Relaxed structures: F-43m GaP(110) on C2/m SrBi2O4(100)

4 cells of GaP(110) on 3 of SrBi2O4(100), with [1-10] along [011]; the film is strained by −2.2% and −3.8% in the plane and +1.9% along its normal. The learned potential PET-MAD placed the film on the substrate, for up to three pairs of terminations. DFT then relaxed up to 6 Å on each side of the interface, with the rest of the substrate held and the rest of the film rigid, and the same atoms of each slab alone.

The strained slab of F-43m GaP(110) alone (40 Ga and 40 P atoms), relaxed in r2SCAN+rVV10:
80
Lattice="4.3374 6.0357 0 -8.6748 6.0357 0 0 0 32" pbc="T T F"
P 0.576 2.975 6.941
P -3.762 5.993 6.941
P 2.744 5.993 6.941
P -1.594 9.011 6.941
Ga -1.452 2.14 7.582
Ga -5.789 5.158 7.582
Ga 0.717 5.158 7.582
Ga -3.621 8.176 7.582
Ga 1.472 2.373 9.055
Ga -2.865 5.391 9.055
Ga 3.641 5.391 9.055
Ga -0.696 8.409 9.054
P -2.827 3.084 9.17
P -7.164 6.102 9.171
P -0.659 6.102 9.17
P -4.996 9.12 9.171
Ga -1.756 2.36 11.129
P 0.447 3.073 11.078
Ga -6.094 5.378 11.129
Ga 0.412 5.378 11.129
P -3.89 6.09 11.078
P 2.616 6.09 11.078
Ga -3.925 8.396 11.129
P -1.722 9.108 11.078
Ga 1.483 2.366 13.062
P -2.829 3.087 13.063
Ga -2.855 5.384 13.062
Ga 3.651 5.384 13.062
P -7.166 6.105 13.063
P -0.66 6.105 13.063
Ga -0.686 8.402 13.062
P -4.997 9.123 13.063
Ga -1.77 2.366 15.019
P 0.424 3.087 15.02
Ga -6.108 5.384 15.019
Ga 0.398 5.384 15.019
P -3.913 6.105 15.02
P 2.593 6.105 15.02
Ga -3.939 8.402 15.019
P -1.744 9.123 15.02
Ga 1.483 2.366 16.977
P -2.829 3.087 16.977
Ga -2.855 5.384 16.977
Ga 3.651 5.384 16.977
P -7.166 6.105 16.977
P -0.66 6.105 16.977
Ga -0.686 8.402 16.977
P -4.997 9.123 16.977
Ga -1.77 2.366 18.933
P 0.424 3.087 18.934
Ga -6.108 5.384 18.933
Ga 0.398 5.384 18.933
P -3.913 6.105 18.934
P 2.593 6.105 18.934
Ga -3.939 8.402 18.933
P -1.744 9.123 18.934
Ga 1.498 2.355 20.859
P -2.807 3.071 20.908
Ga -2.839 5.372 20.859
Ga 3.667 5.372 20.859
P -7.144 6.089 20.908
P -0.638 6.089 20.908
Ga -0.67 8.39 20.859
P -4.976 9.107 20.908
P 0.426 3.08 22.811
P -3.912 6.098 22.811
P 2.594 6.098 22.811
P -1.743 9.115 22.811
Ga -1.777 2.363 22.927
Ga -6.114 5.381 22.927
Ga 0.392 5.381 22.927
Ga -3.945 8.399 22.927
Ga -2.539 5.16 24.407
Ga -6.876 8.177 24.407
Ga -0.37 8.177 24.407
Ga -4.707 11.195 24.407
P -2.679 2.976 25.037
P -7.016 5.994 25.037
P -0.51 5.994 25.037
P -4.848 9.011 25.037
